Relaxed crystal structures

KLi3I4 (I-42m), relaxed in r2SCAN:
{"group": "I-42m", "cell": {"a": 7.619, "c": 9.69}, "sites": [["Li", "4d", 0, 0.5, 0.25], ["K", "2a", 0, 0, 0], ["Li", "2b", 0, 0, 0.5], ["I", "8i", 0.2112, 0.2112, 0.3426]]}

KLi3Br4 (I-42m), relaxed in r2SCAN:
{"group": "I-42m", "cell": {"a": 6.983, "c": 8.861}, "sites": [["Li", "4d", 0, 0.5, 0.25], ["K", "2a", 0, 0, 0], ["Li", "2b", 0, 0, 0.5], ["Br", "8i", 0.2081, 0.2081, 0.3386]]}

CsLi2PS4 (I-42m), relaxed in r2SCAN:
{"group": "I-42m", "cell": {"a": 6.726, "c": 8.593}, "sites": [["Li", "4d", 0, 0.5, 0.25], ["Cs", "2a", 0, 0, 0], ["P", "2b", 0, 0, 0.5], ["S", "8i", 0.1757, 0.1757, 0.3611]]}
